Relaxed structures from a DFT study of Si in place of Hf at the 180° domain wall on (100) in polar orthorhombic (Pca21) Hf0.5Zr0.5O2

They can include metastable forms and reference structures, such as a clean host or a free molecule. Learned potentials proposed many of the starting structures, and made any amorphous part.

The defect with the wall at one place (Hf31O128SiZr32), relaxed in r2SCAN+rVV10:
192
Lattice="5.0629 5.039 0 -5.0629 5.039 0 0.1845 -0.3159 42.0486" pbc="T T T"
O -1.295 3.897 0.126
O 3.768 3.897 0.127
O -3.871 6.134 0.475
O 1.192 6.134 0.474
Hf -0.212 2.442 1.153
Hf -0.212 7.481 1.153
Zr -2.699 4.789 1.466
Zr 2.364 4.789 1.467
O -1.032 5.88 2.122
O 4.03 5.88 2.122
O 1.091 3.399 2.479
O 1.091 8.438 2.478
O -1.436 3.439 2.735
O -1.436 8.478 2.736
O -3.502 5.788 3.203
O 1.561 5.789 3.203
Hf -0.183 4.769 3.781
Hf -0.183 9.808 3.781
Zr 2.371 2.394 4.095
Zr 2.371 7.433 4.094
O -0.9 1.387 4.692
O -0.9 6.426 4.692
O 1.106 3.769 5.122
O 1.106 8.808 5.122
O -1.408 3.765 5.352
O 3.655 3.765 5.352
O -3.417 6.445 5.86
O 1.646 6.445 5.86
Hf -0.153 2.405 6.408
Hf -0.153 7.443 6.407
Zr -2.674 4.759 6.728
Zr 2.389 4.759 6.728
O -0.851 5.756 7.296
O 4.212 5.756 7.296
O 1.134 3.372 7.763
O 1.134 8.411 7.763
O -1.384 3.378 7.976
O -1.384 8.417 7.977
O -3.388 5.726 8.495
O 1.674 5.725 8.495
Hf -0.124 4.723 9.035
Hf -0.124 9.762 9.035
Zr 2.411 2.377 9.357
Zr 2.411 7.415 9.357
O -0.838 1.357 9.925
O -0.838 6.396 9.925
O 1.149 3.74 10.393
O 1.149 8.779 10.392
O -1.362 3.727 10.616
O 3.701 3.727 10.616
O -3.379 6.412 11.101
O 1.684 6.411 11.101
Hf -0.105 2.356 11.665
Hf -0.105 7.395 11.665
Zr -2.636 4.736 11.987
Zr 2.426 4.736 11.987
O -0.86 5.742 12.576
O 4.203 5.742 12.576
O 1.178 3.349 13.012
O 1.178 8.389 13.009
O -1.335 3.341 13.26
O -1.334 8.38 13.261
O -3.47 5.772 13.671
O 1.591 5.772 13.672
Hf -0.051 4.665 14.296
Hf -0.05 9.705 14.296
Zr 2.451 2.329 14.614
Zr 2.451 7.367 14.612
O -1.198 6.007 15.27
O 3.863 6.004 15.269
O -3.701 3.793 15.635
O 1.362 3.795 15.64
O -1.129 3.538 15.898
O -1.129 8.579 15.901
O 1.434 1.328 16.261
O 1.438 6.367 16.264
Zr -2.219 5.004 16.932
Zr 2.846 5.005 16.934
Hf 0.288 2.667 17.246
Hf 0.285 7.703 17.247
O -1.347 1.553 17.865
O -1.357 6.596 17.865
O -3.497 3.992 18.262
O 1.57 3.99 18.275
O -0.943 3.979 18.533
O 4.119 3.973 18.54
O 1.106 1.587 18.952
O 1.102 6.619 18.95
Zr -2.194 2.594 19.56
Zr -2.193 7.632 19.564
Hf -4.728 4.989 19.879
Hf 0.344 4.976 19.876
O -1.421 5.977 20.447
O 3.614 5.965 20.445
O -3.476 3.612 20.88
O 1.597 3.61 20.921
O -0.916 3.592 21.16
O -0.921 8.648 21.175
O 1.093 0.961 21.599
O 1.096 5.98 21.608
Zr -2.183 4.949 22.191
Zr 2.877 4.952 22.211
Hf 0.37 2.623 22.517
Hf 0.343 7.631 22.496
O -1.388 1.57 23.071
O -1.437 6.626 23.071
O -3.464 3.923 23.461
O 1.619 3.949 23.572
O 4.155 3.908 23.846
O -0.89 3.963 23.807
O 1.108 1.567 24.248
O 1.113 6.6 24.24
Zr -2.145 2.546 24.82
Zr -2.165 7.576 24.854
Hf -4.683 4.923 25.119
Hf 0.364 4.987 25.181
O 3.618 5.844 25.748
O -1.427 5.911 25.7
O -3.252 3.797 25.939
O 1.692 3.675 26.209
O -0.852 3.545 26.431
O -0.647 8.469 26.642
O 1.114 0.99 26.83
O 1.019 6.185 26.932
Zr -2.277 4.885 27.419
Zr 2.953 4.838 27.494
Hf 0.301 2.542 27.774
Si 0.229 7.348 27.868
O -1.305 6.635 28.282
O -1.394 1.498 28.367
O 1.369 8.603 28.461
O 1.48 3.885 28.826
O -1.12 3.926 29.049
O 3.987 3.957 29.131
O 1.19 1.355 29.418
O 0.9 6.532 29.441
Zr -2.37 2.495 29.996
Zr 2.836 2.525 30.079
Hf 0.202 -0.115 30.39
Hf 0.228 4.85 30.392
O 3.512 5.916 30.947
O -1.511 5.894 30.959
O -3.576 3.566 31.34
O 1.502 3.495 31.433
O -1.024 3.512 31.656
O -1.014 8.568 31.688
O 0.957 0.861 32.124
O 0.999 5.909 32.087
Zr -2.289 4.874 32.679
Zr 2.779 4.88 32.706
Hf 0.248 2.53 33.017
Hf 0.243 7.547 33.014
O -1.538 1.516 33.561
O -1.537 6.55 33.553
O -3.557 3.856 34.035
O 1.508 3.876 34.068
O -1.014 3.875 34.286
O 4.053 3.865 34.296
O 0.987 1.488 34.746
O 0.981 6.521 34.738
Zr -2.266 2.49 35.324
Zr 2.798 2.488 35.33
Hf -4.789 4.848 35.639
Hf 0.275 4.842 35.646
O -1.516 5.845 36.189
O 3.546 5.845 36.186
O -3.534 3.489 36.679
O 1.531 3.483 36.693
O -0.985 3.481 36.926
O -0.984 8.522 36.929
O 1.026 0.826 37.349
O 1.03 5.868 37.345
Zr -2.25 4.856 37.96
Zr 2.815 4.855 37.962
Hf 0.305 2.477 38.273
Hf 0.304 7.516 38.27
O -1.436 1.459 38.842
O -1.436 6.497 38.841
O -3.505 3.806 39.306
O 1.558 3.808 39.31
O -0.969 3.848 39.568
O 4.094 3.847 39.569
O 1.159 1.363 39.918
O 1.158 6.403 39.918
Zr -2.243 2.459 40.587
Zr 2.821 2.459 40.589
Hf -4.728 4.806 40.9
Hf 0.335 4.806 40.9
O -1.066 1.116 41.567
O -1.067 6.155 41.568
O 1.417 3.351 41.92
O 1.417 8.39 41.918

The defect with the wall at one place (Hf31O128SiZr32), relaxed in r2SCAN+rVV10:
192
Lattice="5.0629 5.039 0 -5.0629 5.039 0 0.1845 -0.3159 42.0486" pbc="T T T"
O -1.281 3.822 0.128
O 3.782 3.82 0.132
O -3.871 6.062 0.471
O 1.191 6.062 0.473
Hf -0.193 2.382 1.146
Hf -0.194 7.418 1.146
Zr -2.684 4.739 1.445
Zr 2.379 4.738 1.448
O -1.045 5.848 2.133
O 4.024 5.847 2.135
O 1.101 3.364 2.467
O 1.098 8.405 2.468
O -1.425 3.401 2.744
O -1.424 8.447 2.756
O -3.518 5.762 3.186
O 1.546 5.763 3.184
Hf -0.185 4.745 3.775
Hf -0.183 9.785 3.776
Zr 2.365 2.364 4.079
Zr 2.351 7.407 4.067
O -0.957 1.325 4.725
O -0.928 6.383 4.713
O 1.097 3.739 5.103
O 1.09 8.772 5.105
O -1.427 3.737 5.361
O 3.644 3.72 5.406
O -3.486 6.4 5.806
O 1.589 6.416 5.823
Hf -0.174 2.377 6.386
Hf -0.165 7.408 6.426
Zr -2.721 4.751 6.699
Zr 2.391 4.79 6.724
O -0.983 5.777 7.332
O 4.125 5.799 7.365
O 1.119 3.403 7.722
O 1.095 8.456 7.739
O -1.41 3.343 7.978
O -1.393 8.455 8.081
O 1.488 5.842 8.395
O -3.566 5.862 8.394
Hf -0.123 4.659 8.97
Hf -0.129 9.793 9.092
Zr 2.357 2.383 9.327
Zr 2.342 7.442 9.365
O -1.046 6.205 9.943
O 3.694 5.996 10.13
O 1.302 3.881 10.33
O -3.717 3.967 10.264
O -1.27 3.631 10.588
O -1.123 8.417 10.856
O 1.491 1.431 11.005
O 1.229 6.592 11.066
Si -0.353 6.983 11.264
Hf 0.003 2.587 11.776
Zr -2.733 4.797 11.974
Zr 2.606 4.964 11.961
O -0.942 6.112 12.493
O -0.854 1.017 12.621
O 1.175 3.658 12.973
O 1.158 8.663 13.094
O -1.334 3.692 13.24
O 3.584 3.832 13.41
O -3.407 6.039 13.653
O 1.707 5.995 13.659
Hf -0.052 5.035 14.266
Hf 4.981 4.97 14.332
Zr -2.65 2.645 14.588
Zr 2.452 2.627 14.595
O -0.791 6.685 15.145
O -0.823 1.635 15.183
O 1.172 4.02 15.616
O -3.882 4.018 15.696
O -1.343 4.027 15.852
O 3.731 3.984 15.942
O 1.714 1.654 16.378
O 1.703 6.681 16.355
Hf -0.099 2.658 16.89
Hf -0.084 7.687 16.937
Zr -2.62 4.998 17.239
Zr 2.452 5.003 17.238
O -0.797 0.982 17.811
O -0.801 6.008 17.799
O 1.178 3.635 18.273
O 1.177 8.665 18.301
O -1.34 3.634 18.486
O 3.727 3.642 18.52
O -3.331 5.984 19.024
O 1.724 5.992 19.016
Hf -0.087 4.997 19.534
Hf 4.977 5.007 19.545
Zr 2.447 2.648 19.866
Zr -2.616 2.65 19.869
O -0.791 1.647 20.437
O -0.788 6.681 20.431
O -3.882 4.027 20.921
O 1.181 4.026 20.912
O -1.334 4.023 21.117
O 3.729 4.02 21.129
O 1.729 1.676 21.65
O 1.731 6.713 21.647
Hf -0.082 2.666 22.169
Hf -0.082 7.702 22.169
Zr -2.615 5.011 22.491
Zr 2.449 5.011 22.491
O -0.797 0.991 23.069
O -0.797 6.028 23.068
O 1.182 3.645 23.541
O 1.182 8.682 23.543
O -1.332 3.653 23.758
O 3.731 3.654 23.762
O -3.347 6.003 24.25
O 1.715 6.004 24.25
Hf -0.079 5.023 24.797
Hf 4.984 5.022 24.798
Zr -2.615 2.645 25.119
Zr 2.448 2.645 25.119
O -0.841 1.631 25.72
O -0.841 6.67 25.72
O -3.872 4.018 26.159
O 1.191 4.018 26.158
O -1.32 4.033 26.401
O 3.743 4.032 26.403
O 1.61 1.598 26.817
O 1.61 6.637 26.817
Hf -0.046 2.691 27.425
Hf -0.046 7.73 27.426
Zr -2.611 5.027 27.744
Zr 2.452 5.027 27.744
O -1.193 1.347 28.415
O -1.193 6.386 28.415
O 1.363 3.558 28.783
O 1.363 8.597 28.783
O -1.132 3.812 29.032
O 3.931 3.812 29.033
O -3.634 6.019 29.407
O 1.429 6.019 29.407
Zr -2.221 2.342 30.055
Zr -2.221 7.381 30.055
Hf -4.787 4.677 30.375
Hf 0.276 4.677 30.375
O -1.372 5.778 31.007
O 3.691 5.778 31.007
O 1.551 3.339 31.412
O 1.551 8.378 31.412
O -0.961 3.353 31.66
O -0.961 8.392 31.66
O 1.077 0.701 32.097
O 1.077 5.74 32.097
Zr -2.217 4.729 32.682
Zr 2.846 4.729 32.682
Hf 0.312 2.347 33.002
Hf 0.312 7.386 33.003
O -1.471 1.359 33.578
O -1.472 6.398 33.578
O -3.5 3.714 34.052
O 1.563 3.714 34.052
O -0.952 3.725 34.283
O 4.111 3.725 34.284
O 1.045 1.337 34.741
O 1.045 6.376 34.74
Zr -2.215 2.358 35.315
Zr -2.215 7.397 35.315
Hf -4.741 4.705 35.63
Hf 0.321 4.705 35.629
O -1.468 5.715 36.193
O 3.595 5.715 36.193
O -3.49 3.359 36.686
O 1.573 3.359 36.686
O -0.945 3.353 36.923
O -0.946 8.392 36.924
O 1.063 0.705 37.351
O 1.063 5.743 37.351
Zr -2.21 4.739 37.945
Zr 2.853 4.74 37.945
Hf 0.339 2.36 38.258
Hf 0.338 7.399 38.259
O -1.409 1.348 38.849
O -1.41 6.387 38.849
O -3.484 3.708 39.302
O 1.579 3.708 39.301
O -0.945 3.744 39.564
O 4.117 3.743 39.566
O 1.178 1.272 39.925
O 1.179 6.311 39.925
Zr -2.224 2.369 40.575
Zr 2.838 2.369 40.576
Hf -4.718 4.72 40.884
Hf 0.345 4.719 40.883
O -1.059 1.03 41.579
O -1.057 6.07 41.577
O 1.436 3.28 41.911
O 1.435 8.318 41.911

The defect with the wall at one place (Hf31O128SiZr32), relaxed in r2SCAN+rVV10:
192
Lattice="5.0629 5.039 0 -5.0629 5.039 0 0.1845 -0.3159 42.0486" pbc="T T T"
O -1.266 3.893 0.125
O 3.797 3.894 0.125
O -3.846 6.13 0.475
O 1.217 6.13 0.475
Hf -0.186 2.442 1.155
Hf -0.186 7.481 1.155
Zr -2.676 4.788 1.47
Zr 2.386 4.788 1.47
O -1.013 5.883 2.116
O 4.049 5.884 2.116
O 1.106 3.408 2.482
O 1.106 8.447 2.482
O -1.42 3.445 2.736
O -1.42 8.484 2.736
O -3.486 5.799 3.201
O 1.577 5.799 3.202
Hf -0.175 4.788 3.782
Hf -0.175 9.827 3.782
Zr 2.373 2.412 4.098
Zr 2.373 7.451 4.098
O -0.894 1.409 4.687
O -0.895 6.447 4.687
O 1.106 3.793 5.125
O 1.106 8.832 5.124
O -1.411 3.789 5.351
O 3.652 3.789 5.351
O -3.421 6.473 5.858
O 1.643 6.472 5.858
Hf -0.159 2.433 6.409
Hf -0.159 7.473 6.408
Zr -2.682 4.785 6.73
Zr 2.381 4.785 6.73
O -0.863 5.788 7.291
O 4.199 5.789 7.291
O 1.119 3.406 7.765
O 1.119 8.446 7.763
O -1.398 3.413 7.977
O -1.398 8.451 7.975
O -3.404 5.763 8.491
O 1.658 5.762 8.491
Hf -0.146 4.767 9.036
Hf -0.145 9.806 9.035
Zr 2.386 2.42 9.357
Zr 2.387 7.457 9.358
O -0.86 1.404 9.92
O -0.865 6.44 9.921
O 1.122 3.788 10.393
O 1.124 8.826 10.388
O -1.391 3.774 10.617
O 3.671 3.777 10.613
O -3.413 6.463 11.097
O 1.65 6.46 11.096
Hf -0.137 2.41 11.666
Hf -0.138 7.448 11.664
Zr -2.67 4.79 11.986
Zr 2.387 4.787 11.988
O -0.9 5.801 12.576
O 4.157 5.804 12.57
O 1.134 3.413 13.013
O 1.138 8.451 12.997
O -1.374 3.403 13.266
O -1.377 8.437 13.254
O -3.513 5.836 13.665
O 1.547 5.835 13.671
Hf -0.101 4.736 14.304
Hf -0.101 9.772 14.286
Zr 2.396 2.399 14.614
Zr 2.406 7.434 14.61
O -1.237 6.089 15.282
O 3.823 6.077 15.273
O -3.761 3.86 15.601
O 1.306 3.869 15.638
O -1.19 3.617 15.915
O -1.195 8.646 15.886
O 1.388 1.416 16.264
O 1.392 6.446 16.271
Zr -2.285 5.083 16.939
Zr 2.79 5.077 16.933
Hf 0.209 7.77 17.214
Hf 0.232 2.748 17.269
O -1.402 1.619 17.899
O -1.395 6.646 17.919
O -3.592 4.061 18.183
O 1.485 4.104 18.27
O 4.031 4.057 18.492
O -1.022 4.061 18.569
O 1.057 1.68 18.941
O 1.027 6.729 18.986
Zr -2.292 2.686 19.581
Zr 2.812 2.704 19.589
Hf 0.231 0.029 19.821
Hf 0.198 5.13 19.885
O -1.524 6.083 20.543
O 3.602 6.139 20.561
O -3.429 3.93 20.73
O 1.485 3.791 20.901
O -1.002 8.746 21.085
O -1.025 3.74 21.202
O 1.042 1.122 21.524
O 1.108 6.21 21.661
Zr 2.888 4.874 22.197
Zr -2.448 5.041 22.207
Hf 0.146 2.66 22.383
Si 0.511 7.06 22.901
O -1.068 6.663 23.109
O -1.319 1.499 23.179
O 1.279 8.493 23.307
O 1.422 3.701 23.571
O -1.149 3.958 23.834
O 3.87 4.039 23.901
O -3.542 6.068 24.036
O 1.209 6.277 24.218
Zr -2.2 2.462 24.839
Zr -2.19 7.516 24.798
Hf -4.786 4.829 25.073
Hf 0.276 4.735 25.192
O -1.343 5.908 25.764
O 3.706 5.928 25.77
O -3.514 3.493 26.091
O 1.566 3.422 26.191
O -0.961 3.47 26.43
O -0.939 8.524 26.415
O 1.077 0.831 26.816
O 1.117 5.849 26.848
Zr -2.233 4.862 27.432
Zr 2.875 4.827 27.457
Hf 0.313 7.489 27.746
Hf 0.324 2.455 27.786
O -1.456 1.462 28.336
O -1.47 6.516 28.319
O -3.493 3.81 28.775
O 1.578 3.825 28.819
O -0.945 3.834 29.03
O 4.126 3.826 29.032
O 1.059 1.431 29.488
O 1.034 6.486 29.496
Zr -2.21 2.462 30.07
Zr -2.198 7.503 30.083
Hf -4.74 4.808 30.396
Hf 0.324 4.809 30.395
O -1.485 5.798 30.923
O 3.579 5.798 30.922
O 1.576 3.445 31.449
O -3.488 3.452 31.439
O -0.94 3.443 31.651
O -0.937 8.484 31.652
O 1.033 0.784 32.13
O 1.037 5.824 32.132
Zr -2.204 4.817 32.698
Zr 2.859 4.819 32.701
Hf 0.331 2.466 33.026
Hf 0.331 7.502 33.027
O -1.483 1.477 33.545
O -1.482 6.516 33.544
O -3.479 3.825 34.072
O 1.584 3.827 34.076
O -0.934 3.828 34.279
O 4.13 3.827 34.279
O 1.044 1.449 34.754
O 1.042 6.488 34.755
Zr -2.197 2.454 35.33
Zr 2.866 2.454 35.329
Hf -4.721 4.803 35.649
Hf 0.342 4.802 35.65
O -1.463 5.8 36.18
O 3.6 5.8 36.18
O -3.469 3.445 36.696
O 1.594 3.444 36.697
O -0.923 3.445 36.92
O -0.923 8.484 36.92
O 1.076 0.789 37.355
O 1.076 5.828 37.355
Zr -2.192 4.824 37.961
Zr 2.872 4.823 37.961
Hf 0.357 2.447 38.277
Hf 0.357 7.486 38.276
O -1.397 1.439 38.837
O -1.397 6.478 38.837
O -3.461 3.793 39.31
O 1.602 3.793 39.311
O -0.923 3.827 39.563
O 4.14 3.827 39.563
O 1.196 1.351 39.923
O 1.196 6.39 39.924
Zr -2.206 2.45 40.589
Zr 2.857 2.45 40.589
Hf -4.695 4.796 40.903
Hf 0.368 4.796 40.903
O -1.033 1.109 41.564
O -1.033 6.148 41.564
O 1.45 3.343 41.921
O 1.45 8.382 41.921

The defect with the wall at one place (Hf31O128SiZr32), relaxed in r2SCAN+rVV10:
192
Lattice="5.0629 5.039 0 -5.0629 5.039 0 0.1845 -0.3159 42.0486" pbc="T T T"
O -1.275 3.837 0.128
O 3.788 3.837 0.128
O -3.855 6.073 0.476
O 1.208 6.073 0.476
Hf -0.189 2.39 1.15
Hf -0.189 7.429 1.15
Zr -2.679 4.738 1.464
Zr 2.384 4.738 1.464
O -1.02 5.838 2.125
O 4.043 5.838 2.125
O 1.102 3.363 2.482
O 1.102 8.402 2.482
O -1.423 3.399 2.746
O -1.423 8.438 2.746
O -3.488 5.754 3.211
O 1.574 5.754 3.211
Hf -0.176 4.743 3.784
Hf -0.176 9.782 3.784
Zr 2.375 2.366 4.101
Zr 2.375 7.404 4.101
O -0.893 1.363 4.702
O -0.893 6.402 4.702
O 1.107 3.746 5.133
O 1.107 8.785 5.133
O -1.41 3.746 5.367
O 3.653 3.746 5.368
O -3.416 6.429 5.879
O 1.647 6.429 5.879
Hf -0.154 2.394 6.418
Hf -0.154 7.433 6.418
Zr -2.676 4.743 6.742
Zr 2.388 4.743 6.742
O -0.854 5.748 7.311
O 4.209 5.748 7.311
O 1.123 3.371 7.784
O 1.123 8.41 7.784
O -1.394 3.373 7.996
O -1.393 8.412 7.997
O -3.388 5.724 8.524
O 1.675 5.724 8.524
Hf -0.137 4.733 9.05
Hf -0.137 9.772 9.051
Zr 2.399 2.382 9.38
Zr 2.399 7.421 9.38
O -0.837 1.377 9.941
O -0.836 6.418 9.94
O 1.134 3.757 10.421
O 1.134 8.795 10.421
O -1.381 3.752 10.63
O 3.682 3.751 10.634
O -3.377 6.441 11.155
O 1.686 6.441 11.158
Hf -0.124 2.394 11.684
Hf -0.124 7.431 11.686
Zr -2.653 4.745 12.013
Zr 2.41 4.745 12.015
O -0.835 5.754 12.581
O 4.228 5.758 12.584
O 1.148 8.409 13.05
O 1.147 3.37 13.051
O -1.367 3.374 13.274
O -1.365 8.421 13.28
O -3.385 5.732 13.774
O 1.682 5.729 13.782
Hf -0.113 4.729 14.327
Hf -0.11 9.773 14.323
Zr 2.416 2.381 14.648
Zr 2.416 7.416 14.644
O -0.851 6.385 15.241
O -0.866 1.331 15.259
O 1.159 3.75 15.675
O 1.157 8.783 15.668
O -1.351 3.732 15.924
O 3.709 3.73 15.957
O -3.419 6.409 16.353
O 1.649 6.417 16.388
Hf -0.101 2.367 16.974
Hf -0.102 7.412 16.977
Zr -2.653 4.752 17.266
Zr 2.43 4.77 17.295
O -0.966 5.856 17.96
O 4.086 5.868 18.001
O 1.167 3.409 18.288
O 1.152 8.45 18.277
O -1.345 3.412 18.554
O -1.329 8.48 18.645
O 1.493 5.835 18.934
O -3.581 5.877 18.852
Hf -0.06 4.702 19.618
Hf -0.018 9.77 19.694
Zr 2.484 2.295 19.838
Zr 2.463 7.353 19.853
O -1.382 5.872 20.612
O -3.515 3.886 20.746
O 3.672 5.872 20.741
O 1.454 3.801 20.901
O -1.118 3.468 21.145
O 1.291 1.241 21.358
O -0.902 8.41 21.356
O 1.166 6.475 21.525
Zr -2.424 4.913 22.243
Hf 0.089 2.45 22.335
Si 0.09 7.456 22.336
Zr 2.604 4.911 22.428
O -0.986 6.473 23.147
O -1.109 1.239 23.315
O 1.08 8.41 23.317
O 1.297 3.467 23.527
O -1.275 3.8 23.771
O 3.693 3.885 23.927
O -3.491 5.87 23.931
O 1.562 5.871 24.059
Zr -2.306 2.294 24.834
Zr -2.285 7.352 24.82
Hf 0.197 9.77 24.976
Hf 0.24 4.702 25.052
O -1.312 5.836 25.739
O 3.762 5.878 25.821
O 1.508 8.48 26.026
O 1.524 3.412 26.117
O -0.988 3.41 26.385
O -0.973 8.45 26.396
O -3.904 5.87 26.669
O 1.148 5.858 26.71
Zr -2.251 4.77 27.377
Zr 2.832 4.752 27.406
Hf 0.281 2.366 27.697
Hf 0.281 7.412 27.694
O -1.463 1.368 28.32
O -1.468 6.415 28.285
O -3.53 3.729 28.714
O 1.53 3.731 28.747
O -0.98 3.749 28.999
O 4.085 3.743 29.006
O 1.048 1.33 29.412
O 1.033 6.384 29.429
Zr -2.237 2.381 30.024
Zr -2.237 7.415 30.027
Hf -4.774 4.734 30.348
Hf 0.292 4.729 30.343
O -1.499 5.731 30.893
O 3.568 5.735 30.901
O 1.546 3.375 31.396
O 1.544 8.422 31.39
O -0.969 3.372 31.625
O -0.969 8.41 31.626
O 1.019 0.721 32.085
O 1.019 5.756 32.088
Zr -2.231 4.747 32.657
Zr 2.832 4.746 32.66
Hf 0.304 2.392 32.987
Hf 0.305 7.429 32.985
O -1.498 1.397 33.523
O -1.499 6.436 33.52
O -3.503 3.749 34.034
O 1.56 3.75 34.038
O -0.957 3.754 34.259
O 4.107 3.753 34.26
O 1.028 1.372 34.724
O 1.027 6.413 34.725
Zr -2.22 2.382 35.297
Zr -2.219 7.421 35.297
Hf -4.742 4.732 35.619
Hf 0.321 4.732 35.62
O -1.476 5.737 36.164
O 3.587 5.737 36.164
O -3.486 3.381 36.669
O 1.577 3.38 36.67
O -0.94 3.38 36.908
O -0.94 8.419 36.908
O 1.063 0.725 37.336
O 1.063 5.764 37.336
Zr -2.207 4.761 37.938
Zr 2.856 4.76 37.938
Hf 0.343 2.382 38.254
Hf 0.343 7.421 38.254
O -1.405 1.37 38.83
O -1.405 6.409 38.83
O -3.473 3.725 39.292
O 1.59 3.726 39.293
O -0.935 3.762 39.559
O 4.128 3.762 39.559
O 1.188 1.286 39.915
O 1.188 6.325 39.915
Zr -2.216 2.387 40.575
Zr 2.847 2.387 40.575
Hf -4.706 4.736 40.889
Hf 0.356 4.736 40.889
O -1.04 1.052 41.564
O -1.04 6.091 41.564
O 1.442 3.288 41.912
O 1.442 8.327 41.912

The defect with the wall at one place (Hf31O128SiZr32), relaxed in r2SCAN+rVV10:
192
Lattice="5.0629 5.039 0 -5.0629 5.039 0 0.1845 -0.3159 42.0486" pbc="T T T"
O -1.269 3.89 0.131
O 3.794 3.89 0.131
O -3.847 6.129 0.483
O 1.216 6.129 0.483
Hf -0.182 2.446 1.148
Hf -0.182 7.485 1.148
Zr -2.671 4.795 1.458
Zr 2.392 4.795 1.458
O -1.013 5.894 2.127
O 4.05 5.894 2.127
O 1.107 3.423 2.486
O 1.107 8.462 2.487
O -1.417 3.455 2.741
O -1.417 8.494 2.741
O -3.481 5.813 3.211
O 1.582 5.813 3.211
Hf -0.174 4.807 3.773
Hf -0.174 9.846 3.773
Zr 2.375 2.43 4.088
Zr 2.375 7.469 4.088
O -0.89 1.429 4.695
O -0.89 6.468 4.695
O 1.107 3.813 5.13
O 1.107 8.852 5.13
O -1.411 3.815 5.353
O 3.652 3.815 5.353
O -3.415 6.499 5.872
O 1.648 6.5 5.872
Hf -0.157 2.46 6.399
Hf -0.157 7.499 6.399
Zr -2.681 4.808 6.72
Zr 2.382 4.808 6.721
O -0.858 5.814 7.294
O 4.205 5.814 7.294
O 1.116 3.439 7.773
O 1.116 8.478 7.773
O -1.401 3.438 7.972
O -1.401 8.478 7.974
O -3.392 5.79 8.509
O 1.672 5.79 8.51
Hf -0.148 4.805 9.022
Hf 4.915 4.806 9.023
Zr 2.386 2.456 9.35
Zr 2.386 7.494 9.35
O -0.844 1.455 9.914
O -0.843 6.495 9.912
O 1.121 3.832 10.403
O 1.12 8.87 10.403
O -1.396 3.83 10.596
O 3.667 3.828 10.599
O -3.384 6.523 11.135
O 1.678 6.523 11.137
Hf -0.141 2.469 11.648
Hf -0.142 7.506 11.647
Zr -2.671 4.819 11.974
Zr 2.392 4.817 11.977
O -0.845 5.824 12.54
O 4.222 5.823 12.541
O 1.127 3.444 13.027
O 1.125 8.485 13.026
O -1.389 3.447 13.224
O -1.387 8.492 13.235
O -3.388 5.798 13.754
O 1.675 5.798 13.754
Hf -0.136 4.811 14.278
Hf 4.928 4.81 14.277
Zr 2.397 2.464 14.605
Zr 2.385 7.505 14.591
O -0.87 1.434 15.185
O -0.845 6.489 15.178
O 1.131 3.837 15.647
O 1.124 8.868 15.645
O -1.392 3.827 15.855
O 3.68 3.812 15.899
O 1.644 1.465 16.34
O 1.658 6.519 16.357
Hf -0.137 2.457 16.888
Hf -0.126 7.491 16.928
Zr -2.689 4.828 17.217
Zr 2.419 4.864 17.242
O -0.93 5.85 17.826
O -0.889 0.832 17.858
O 1.146 3.471 18.245
O 1.125 8.526 18.26
O -1.38 3.423 18.484
O 3.7 3.495 18.584
O -3.518 5.928 18.906
O 1.529 5.909 18.912
Hf -0.09 4.737 19.482
Hf 4.972 4.832 19.6
Zr 2.386 2.464 19.836
Zr 2.375 7.517 19.877
O -1.022 6.279 20.456
O 3.729 6.07 20.639
O -3.686 4.04 20.774
O 1.333 3.958 20.841
O -1.238 3.704 21.104
O -1.095 8.494 21.37
O 1.504 1.5 21.496
O 1.253 6.664 21.567
Si -0.325 7.061 21.774
Hf 0.039 2.661 22.29
Zr -2.702 4.875 22.478
Zr 2.634 5.042 22.467
O -0.923 6.211 23.014
O -0.856 1.123 23.151
O 1.21 3.741 23.473
O 1.187 8.747 23.59
O -1.3 3.792 23.774
O 3.614 3.931 23.946
O -3.417 6.139 24.115
O 1.71 6.084 24.133
Hf -0.012 5.131 24.789
Hf -0.045 0.031 24.853
Zr -2.627 2.705 25.085
Zr 2.477 2.687 25.093
O -0.872 1.681 25.735
O -0.841 6.729 25.689
O 1.207 4.062 26.105
O -3.846 4.058 26.183
O -1.299 4.105 26.406
O 3.778 4.062 26.493
O 1.588 1.621 26.777
O 1.581 6.648 26.756
Hf -0.046 2.749 27.406
Hf -0.023 7.771 27.461
Zr -2.603 5.078 27.741
Zr 2.471 5.085 27.735
O -1.202 1.417 28.412
O -1.205 6.447 28.406
O -3.683 3.61 28.788
O 1.375 3.619 28.759
O -1.12 3.87 29.039
O 3.947 3.861 29.076
O -3.636 6.079 29.402
O 1.424 6.09 29.393
Zr -2.211 2.401 30.062
Zr -2.222 7.436 30.066
Hf -4.776 4.736 30.388
Hf 0.287 4.739 30.37
O -1.358 5.841 31.007
O 3.703 5.842 31.013
O -3.501 3.402 31.419
O 1.559 3.406 31.407
O -0.95 3.418 31.666
O -0.953 8.457 31.683
O 1.097 0.771 32.101
O 1.09 5.806 32.095
Zr -2.202 4.792 32.689
Zr 2.856 4.795 32.69
Hf 0.323 2.412 33.008
Hf 0.325 7.45 33.01
O -1.456 1.422 33.585
O -1.456 6.458 33.586
O -3.486 3.779 34.058
O 1.576 3.776 34.054
O -0.938 3.788 34.291
O 4.123 3.787 34.297
O 1.058 1.401 34.747
O 1.063 6.437 34.745
Zr -2.2 2.423 35.323
Zr -2.201 7.46 35.322
Hf -4.727 4.77 35.637
Hf 0.336 4.77 35.637
O -1.451 5.78 36.2
O 3.611 5.781 36.201
O -3.475 3.424 36.693
O 1.588 3.425 36.692
O -0.93 3.419 36.93
O -0.931 8.458 36.932
O 1.08 0.77 37.358
O 1.078 5.809 37.358
Zr -2.193 4.806 37.953
Zr 2.869 4.806 37.953
Hf 0.355 2.426 38.266
Hf 0.354 7.465 38.267
O -1.394 1.415 38.856
O -1.394 6.454 38.856
O -3.466 3.774 39.311
O 1.597 3.773 39.31
O -0.928 3.811 39.571
O 4.135 3.811 39.572
O 1.196 1.337 39.932
O 1.196 6.376 39.932
Zr -2.208 2.436 40.582
Zr 2.854 2.436 40.583
Hf -4.701 4.785 40.892
Hf 0.362 4.785 40.892
O -1.034 1.102 41.58
O -1.034 6.141 41.58
O 1.447 3.343 41.924
O 1.447 8.381 41.924
